Relaxed structures from a DFT study of SiH2 adsorbed on amorphous Al2O3 with 7.2 OH per nm²

They can include metastable forms and reference structures, such as a clean host or a free molecule. Learned potentials proposed many of the starting structures, and made any amorphous part.

A slab (Al36H16O61Si), relaxed in r2SCAN+rVV10 with the first 52 atoms held:
114
Lattice="10.3634 0 0 -0.0736 10.699 0 0 0 29" pbc="T T F"
H 0.559 4.656 5
H 9.607 0.713 5.199
H 5.632 10.403 5.731
O 0.467 5.129 5.829
O 9.748 10.666 5.761
H 9.216 6.821 6.071
O 5.081 10.394 6.52
H 5.85 3.325 6.611
H 1.074 0.032 6.696
O 8.667 6.339 6.703
O 9.895 2.857 6.856
O 7.309 9.059 6.923
O 7.394 1.112 7.008
O 5.21 2.731 7.013
O 2.407 3.369 7.13
Al 9.449 4.684 7.081
Al 1.776 5.05 7.104
O 2.843 6.349 7.106
Al 8.641 10.293 7.097
O 1.708 0.529 7.281
Al 1.059 2.227 7.485
Al 5.694 1.061 7.626
O 7.882 4.029 7.639
O 9.609 8.793 7.656
Al 8.473 2.212 7.85
Al 5.698 9.097 7.78
Al 8.071 7.673 7.858
O 3.776 9.044 8.201
Al 3.864 3.176 8.336
O 0.419 4.942 8.326
O 9.387 0.712 8.424
Al 3.141 7.388 8.432
O 4.031 1.361 8.509
O 6.329 7.542 8.528
Al 2.936 10.63 8.5
O 5.972 10.427 8.972
Al 6.879 4.149 9.114
O 0.801 2.328 9.245
O 5.134 4.168 9.174
Al 10.305 8.272 9.16
O 1.593 7.613 9.329
O 9.011 7.104 9.36
O 7.605 2.534 9.503
O 2.728 4.054 9.619
Al 0.226 0.58 9.739
O 4.096 6.629 9.674
Al 0.954 4.024 9.782
O 1.936 10.629 9.955
O 7.274 5.504 10.122
Al 5.875 6.843 10.183
O 9.971 9.604 10.252
Al 4.009 4.947 10.604
Al 5.88 10.117 10.636
Al 8.896 5.938 10.71
O 10.073 4.563 10.965
Al 8.008 1.81 11.096
Al 1.982 7.276 11.079
O 9.731 1.32 11.194
O 6.361 8.447 11.186
O 4.378 10.547 11.472
O 6.87 0.549 11.582
O 2.47 5.65 11.566
O 5.232 5.972 11.623
O 0.269 7.426 11.671
Al 2.549 10.401 11.693
O 4.478 3.606 11.814
Al 10.097 9.136 11.9
O 2.739 8.526 12.065
O 2.276 1.47 12.243
O 7.603 3.093 12.215
O 8.622 5.921 12.525
O 0.888 10.239 12.525
Al 0.386 1.224 12.709
Al 3.487 2.544 12.794
Al 5.995 3.347 12.808
Al 9.712 4.38 12.837
Al 7.056 8.51 12.864
O 8.805 8.613 12.941
Al 5.335 0.238 13.019
Al 2.257 5.408 13.296
Al 5.127 6.16 13.327
O 0.168 2.886 13.36
O 5.044 1.915 13.492
Al 9.943 7.07 13.485
O 0.562 5.545 13.576
O 2.571 3.721 13.805
O 6.488 7.151 13.798
O 6.567 9.972 13.784
O 3.799 10.073 13.839
O 9.328 0.827 13.851
H 1.632 3.338 13.865
O 6.029 4.728 13.935
O 3.481 6.569 13.885
Al 2.825 8.374 13.944
Al 7.638 5.647 14.112
O 0.958 8.091 14.199
O 8.647 4.171 14.392
Al 9.13 2.479 14.629
Al 7.99 10.616 14.668
H 3.707 10.262 14.79
H 0.718 8.679 14.935
H 1.687 0.996 14.976
O 8.837 6.77 14.951
O 7.596 1.585 15.29
H 8.558 7.621 15.364
O 3.079 8.696 15.662
O 8.425 9.388 15.805
H 6.982 1.855 15.973
O 10.2 2.282 16.103
Si 0.884 0.722 16.268
H 2.744 8.11 16.34
H 9.222 9.659 16.3
H 0.305 3.064 16.409
H 1.891 1.401 17.18

A slab (Al36H16O61Si), relaxed in r2SCAN+rVV10 with the first 52 atoms held:
114
Lattice="10.3634 0 0 -0.0736 10.699 0 0 0 29" pbc="T T F"
H 0.559 4.656 5
H 9.607 0.713 5.199
H 5.632 10.403 5.731
O 0.467 5.129 5.829
O 9.748 10.666 5.761
H 9.216 6.821 6.071
O 5.081 10.394 6.52
H 5.85 3.325 6.611
H 1.074 0.032 6.696
O 8.667 6.339 6.703
O 9.895 2.857 6.856
O 7.309 9.059 6.923
O 7.394 1.112 7.008
O 5.21 2.731 7.013
O 2.407 3.369 7.13
Al 9.449 4.684 7.081
Al 1.776 5.05 7.104
O 2.843 6.349 7.106
Al 8.641 10.293 7.097
O 1.708 0.529 7.281
Al 1.059 2.227 7.485
Al 5.694 1.061 7.626
O 7.882 4.029 7.639
O 9.609 8.793 7.656
Al 8.473 2.212 7.85
Al 5.698 9.097 7.78
Al 8.071 7.673 7.858
O 3.776 9.044 8.201
Al 3.864 3.176 8.336
O 0.419 4.942 8.326
O 9.387 0.712 8.424
Al 3.141 7.388 8.432
O 4.031 1.361 8.509
O 6.329 7.542 8.528
Al 2.936 10.63 8.5
O 5.972 10.427 8.972
Al 6.879 4.149 9.114
O 0.801 2.328 9.245
O 5.134 4.168 9.174
Al 10.305 8.272 9.16
O 1.593 7.613 9.329
O 9.011 7.104 9.36
O 7.605 2.534 9.503
O 2.728 4.054 9.619
Al 0.226 0.58 9.739
O 4.096 6.629 9.674
Al 0.954 4.024 9.782
O 1.936 10.629 9.955
O 7.274 5.504 10.122
Al 5.875 6.843 10.183
O 9.971 9.604 10.252
Al 4.009 4.947 10.604
Al 5.906 10.119 10.634
Al 8.891 5.936 10.705
O 10.071 4.569 10.964
Al 8.017 1.81 11.094
Al 1.979 7.277 11.077
O 9.736 1.317 11.199
O 6.366 8.441 11.182
O 4.397 10.545 11.446
O 6.902 0.536 11.585
O 2.461 5.648 11.564
O 5.235 5.968 11.622
O 0.271 7.448 11.692
Al 2.565 10.406 11.728
O 4.468 3.61 11.814
Al 10.084 9.158 11.904
O 2.759 8.509 12.057
O 2.259 1.503 12.207
O 7.595 3.093 12.212
O 8.62 5.933 12.521
O 0.892 10.239 12.527
Al 0.4 1.226 12.714
Al 3.466 2.56 12.792
Al 5.986 3.354 12.793
Al 9.711 4.387 12.834
Al 7.04 8.514 12.86
Al 5.273 0.244 13.017
O 8.789 8.639 12.955
Al 2.249 5.419 13.295
Al 5.121 6.157 13.325
O 0.142 2.886 13.354
O 5.033 1.924 13.493
Al 9.946 7.078 13.478
O 0.553 5.548 13.575
O 3.566 10.216 13.718
O 2.585 3.742 13.825
O 6.483 7.151 13.797
O 6.492 9.968 13.786
O 9.325 0.812 13.862
O 6.025 4.726 13.933
O 3.481 6.564 13.881
Al 2.827 8.39 13.925
H 1.672 3.351 13.959
Al 7.635 5.65 14.101
O 0.976 8.084 14.212
O 8.635 4.177 14.39
H 3.179 10.684 14.491
Al 9.134 2.486 14.603
Al 7.94 10.64 14.635
O 8.834 6.781 14.947
H 0.787 8.529 15.048
O 7.593 1.61 15.294
H 8.525 7.627 15.339
O 3.183 8.674 15.619
H 6.8 1.952 15.708
O 8.342 9.422 15.801
Si 1.308 1.047 15.988
O 10.274 2.275 16.035
H 3.114 7.941 16.23
H 9.06 9.643 16.402
H 0.449 10.559 16.546
H 10.022 2.532 16.925
H 1.88 1.499 17.315

A slab (Al36H16O61Si), relaxed in r2SCAN+rVV10 with the first 52 atoms held:
114
Lattice="10.3634 0 0 -0.0736 10.699 0 0 0 29" pbc="T T F"
H 0.559 4.656 5
H 9.607 0.713 5.199
H 5.632 10.403 5.731
O 0.467 5.129 5.829
O 9.748 10.666 5.761
H 9.216 6.821 6.071
O 5.081 10.394 6.52
H 5.85 3.325 6.611
H 1.074 0.032 6.696
O 8.667 6.339 6.703
O 9.895 2.857 6.856
O 7.309 9.059 6.923
O 7.394 1.112 7.008
O 5.21 2.731 7.013
O 2.407 3.369 7.13
Al 9.449 4.684 7.081
Al 1.776 5.05 7.104
O 2.843 6.349 7.106
Al 8.641 10.293 7.097
O 1.708 0.529 7.281
Al 1.059 2.227 7.485
Al 5.694 1.061 7.626
O 7.882 4.029 7.639
O 9.609 8.793 7.656
Al 8.473 2.212 7.85
Al 5.698 9.097 7.78
Al 8.071 7.673 7.858
O 3.776 9.044 8.201
Al 3.864 3.176 8.336
O 0.419 4.942 8.326
O 9.387 0.712 8.424
Al 3.141 7.388 8.432
O 4.031 1.361 8.509
O 6.329 7.542 8.528
Al 2.936 10.63 8.5
O 5.972 10.427 8.972
Al 6.879 4.149 9.114
O 0.801 2.328 9.245
O 5.134 4.168 9.174
Al 10.305 8.272 9.16
O 1.593 7.613 9.329
O 9.011 7.104 9.36
O 7.605 2.534 9.503
O 2.728 4.054 9.619
Al 0.226 0.58 9.739
O 4.096 6.629 9.674
Al 0.954 4.024 9.782
O 1.936 10.629 9.955
O 7.274 5.504 10.122
Al 5.875 6.843 10.183
O 9.971 9.604 10.252
Al 4.009 4.947 10.604
Al 5.883 10.12 10.637
Al 8.895 5.938 10.707
O 10.07 4.565 10.96
Al 8.018 1.809 11.098
Al 1.983 7.278 11.079
O 9.739 1.31 11.205
O 6.365 8.448 11.188
O 4.381 10.544 11.478
O 6.874 0.55 11.584
O 2.47 5.651 11.565
O 5.233 5.973 11.622
O 0.269 7.429 11.669
Al 2.549 10.401 11.687
O 4.481 3.605 11.812
Al 10.096 9.14 11.9
O 2.746 8.526 12.064
O 2.287 1.464 12.241
O 7.609 3.098 12.21
O 8.62 5.925 12.521
O 0.895 10.231 12.526
Al 0.4 1.215 12.737
Al 3.491 2.543 12.794
Al 5.999 3.347 12.803
Al 9.706 4.377 12.829
Al 7.058 8.513 12.866
O 8.808 8.614 12.949
Al 5.337 0.236 13.023
O 0.162 2.889 13.346
Al 2.255 5.406 13.295
Al 5.127 6.159 13.326
O 5.051 1.915 13.492
Al 9.944 7.066 13.475
O 0.558 5.542 13.569
O 2.572 3.721 13.798
O 6.488 7.152 13.8
O 6.574 9.976 13.79
O 9.333 0.829 13.87
H 1.635 3.34 13.871
O 6.03 4.727 13.931
O 3.483 6.566 13.884
Al 2.832 8.37 13.939
O 3.818 10.059 13.858
Al 7.637 5.645 14.106
O 0.964 8.08 14.188
O 8.644 4.174 14.389
Al 9.15 2.486 14.63
Al 7.986 10.637 14.673
H 1.543 1.058 14.824
H 3.755 10.221 14.816
O 8.839 6.767 14.95
H 0.742 8.63 14.952
O 7.606 1.6 15.304
H 8.548 7.613 15.355
O 3.061 8.681 15.665
O 8.404 9.406 15.818
H 6.935 1.896 15.919
O 10.229 2.396 16.104
H 2.822 8.042 16.335
Si 1.351 1.264 16.351
H 9.12 9.641 16.419
H 0.415 10.693 16.436
H -0.004 3.207 16.601

A slab (Al36H16O61Si), relaxed in r2SCAN+rVV10 with the first 52 atoms held:
114
Lattice="10.3634 0 0 -0.0736 10.699 0 0 0 29" pbc="T T F"
H 0.559 4.656 5
H 9.607 0.713 5.199
H 5.632 10.403 5.731
O 0.467 5.129 5.829
O 9.748 10.666 5.761
H 9.216 6.821 6.071
O 5.081 10.394 6.52
H 5.85 3.325 6.611
H 1.074 0.032 6.696
O 8.667 6.339 6.703
O 9.895 2.857 6.856
O 7.309 9.059 6.923
O 7.394 1.112 7.008
O 5.21 2.731 7.013
O 2.407 3.369 7.13
Al 9.449 4.684 7.081
Al 1.776 5.05 7.104
O 2.843 6.349 7.106
Al 8.641 10.293 7.097
O 1.708 0.529 7.281
Al 1.059 2.227 7.485
Al 5.694 1.061 7.626
O 7.882 4.029 7.639
O 9.609 8.793 7.656
Al 8.473 2.212 7.85
Al 5.698 9.097 7.78
Al 8.071 7.673 7.858
O 3.776 9.044 8.201
Al 3.864 3.176 8.336
O 0.419 4.942 8.326
O 9.387 0.712 8.424
Al 3.141 7.388 8.432
O 4.031 1.361 8.509
O 6.329 7.542 8.528
Al 2.936 10.63 8.5
O 5.972 10.427 8.972
Al 6.879 4.149 9.114
O 0.801 2.328 9.245
O 5.134 4.168 9.174
Al 10.305 8.272 9.16
O 1.593 7.613 9.329
O 9.011 7.104 9.36
O 7.605 2.534 9.503
O 2.728 4.054 9.619
Al 0.226 0.58 9.739
O 4.096 6.629 9.674
Al 0.954 4.024 9.782
O 1.936 10.629 9.955
O 7.274 5.504 10.122
Al 5.875 6.843 10.183
O 9.971 9.604 10.252
Al 4.009 4.947 10.604
Al 5.914 10.1 10.639
Al 8.878 5.96 10.753
O 10.07 4.589 10.986
Al 8.015 1.813 11.082
Al 1.996 7.272 11.085
O 9.75 1.342 11.194
O 6.403 8.425 11.194
O 4.412 10.521 11.483
O 6.924 0.515 11.586
O 2.471 5.653 11.585
O 5.238 5.951 11.606
O 4.474 3.538 11.724
O 0.274 7.44 11.69
Al 2.572 10.387 11.672
Al 10.096 9.145 11.898
O 2.781 8.534 12.034
O 7.564 3.119 12.124
O 2.32 1.424 12.294
O 0.897 10.234 12.505
O 8.654 5.971 12.644
Al 0.437 1.224 12.67
Al 5.963 3.289 12.713
Al 3.487 2.578 12.822
Al 9.759 4.416 12.847
Al 7.086 8.455 12.882
Al 5.363 0.214 13.026
O 8.839 8.662 13.012
O 0.367 2.93 13.314
Al 2.303 5.368 13.337
Al 5.146 6.118 13.306
O 5.058 1.884 13.465
Al 10.037 7.107 13.512
O 0.589 5.555 13.632
H 1.315 3.249 13.654
O 2.653 3.742 13.804
O 6.517 7.09 13.796
O 6.622 9.946 13.791
O 9.425 0.925 13.853
O 5.943 4.625 13.878
O 3.536 6.567 13.872
Al 2.939 8.341 13.909
O 3.901 10.001 13.893
O 1.122 8.112 14.133
Al 7.517 5.418 14.209
O 8.689 4.039 14.263
Al 8.061 10.668 14.561
Al 9.211 2.459 14.826
H 3.914 10.05 14.868
H 1.052 8.211 15.092
O 7.606 1.558 15.27
O 9.366 7.303 15.275
H 9.128 8.295 15.494
O 3.112 8.567 15.686
O 8.656 9.623 15.828
H 6.994 1.76 15.977
H 3.409 7.843 16.235
O 10.151 2.362 16.254
Si 8.362 6.287 16.285
H 9.191 10.048 16.504
H 0.201 3.125 16.653
H 9.321 5.511 17.131
H 7.729 7.264 17.217

A slab (Al36H16O61Si), relaxed in r2SCAN+rVV10 with the first 52 atoms held:
114
Lattice="10.3634 0 0 -0.0736 10.699 0 0 0 29" pbc="T T F"
H 0.559 4.656 5
H 9.607 0.713 5.199
H 5.632 10.403 5.731
O 0.467 5.129 5.829
O 9.748 10.666 5.761
H 9.216 6.821 6.071
O 5.081 10.394 6.52
H 5.85 3.325 6.611
H 1.074 0.032 6.696
O 8.667 6.339 6.703
O 9.895 2.857 6.856
O 7.309 9.059 6.923
O 7.394 1.112 7.008
O 5.21 2.731 7.013
O 2.407 3.369 7.13
Al 9.449 4.684 7.081
Al 1.776 5.05 7.104
O 2.843 6.349 7.106
Al 8.641 10.293 7.097
O 1.708 0.529 7.281
Al 1.059 2.227 7.485
Al 5.694 1.061 7.626
O 7.882 4.029 7.639
O 9.609 8.793 7.656
Al 8.473 2.212 7.85
Al 5.698 9.097 7.78
Al 8.071 7.673 7.858
O 3.776 9.044 8.201
Al 3.864 3.176 8.336
O 0.419 4.942 8.326
O 9.387 0.712 8.424
Al 3.141 7.388 8.432
O 4.031 1.361 8.509
O 6.329 7.542 8.528
Al 2.936 10.63 8.5
O 5.972 10.427 8.972
Al 6.879 4.149 9.114
O 0.801 2.328 9.245
O 5.134 4.168 9.174
Al 10.305 8.272 9.16
O 1.593 7.613 9.329
O 9.011 7.104 9.36
O 7.605 2.534 9.503
O 2.728 4.054 9.619
Al 0.226 0.58 9.739
O 4.096 6.629 9.674
Al 0.954 4.024 9.782
O 1.936 10.629 9.955
O 7.274 5.504 10.122
Al 5.875 6.843 10.183
O 9.971 9.604 10.252
Al 4.009 4.947 10.604
Al 5.894 10.119 10.633
Al 8.897 5.94 10.7
O 10.048 4.546 10.948
Al 8.042 1.817 11.098
Al 1.974 7.263 11.077
O 9.769 1.319 11.23
O 6.376 8.45 11.191
O 4.392 10.537 11.469
O 6.878 0.566 11.58
O 2.483 5.659 11.582
O 5.227 5.981 11.632
O 0.239 7.399 11.633
Al 2.56 10.406 11.667
O 4.512 3.566 11.766
Al 10.098 9.117 11.897
O 2.716 8.539 12.045
O 7.646 3.137 12.184
O 2.324 1.431 12.28
O 8.588 5.908 12.515
O 0.894 10.203 12.547
Al 0.447 1.183 12.777
Al 3.488 2.587 12.841
Al 6.01 3.348 12.765
Al 9.647 4.341 12.797
Al 7.055 8.502 12.874
Al 5.378 0.25 12.994
O 8.807 8.601 12.952
O 0.299 2.917 13.33
Al 2.251 5.373 13.325
Al 5.099 6.163 13.337
Al 9.921 7.014 13.442
O 5.086 1.915 13.495
O 0.526 5.503 13.521
H 1.237 3.264 13.644
O 9.313 0.934 13.85
O 2.627 3.758 13.792
O 6.472 7.151 13.817
O 6.622 9.992 13.785
O 6.024 4.722 13.918
O 3.459 6.626 13.912
Al 2.787 8.387 13.909
O 3.958 9.947 13.857
Al 7.618 5.622 14.099
O 0.922 8.024 14.145
O 8.642 4.124 14.371
Al 8.03 10.653 14.646
Al 9.164 2.497 14.842
H 3.962 10.068 14.821
O 8.831 6.721 14.942
H 0.65 8.602 14.869
O 1.535 0.997 15.111
H 1.961 0.165 15.376
O 7.627 1.544 15.435
H 8.566 7.568 15.352
O 2.77 8.934 15.637
O 8.581 9.426 15.75
H 6.845 1.828 15.908
Si 0.644 1.803 16.316
H 2.479 8.339 16.328
H 8.94 9.698 16.597
H 1.574 2.692 17.075
H 0.267 0.744 17.32
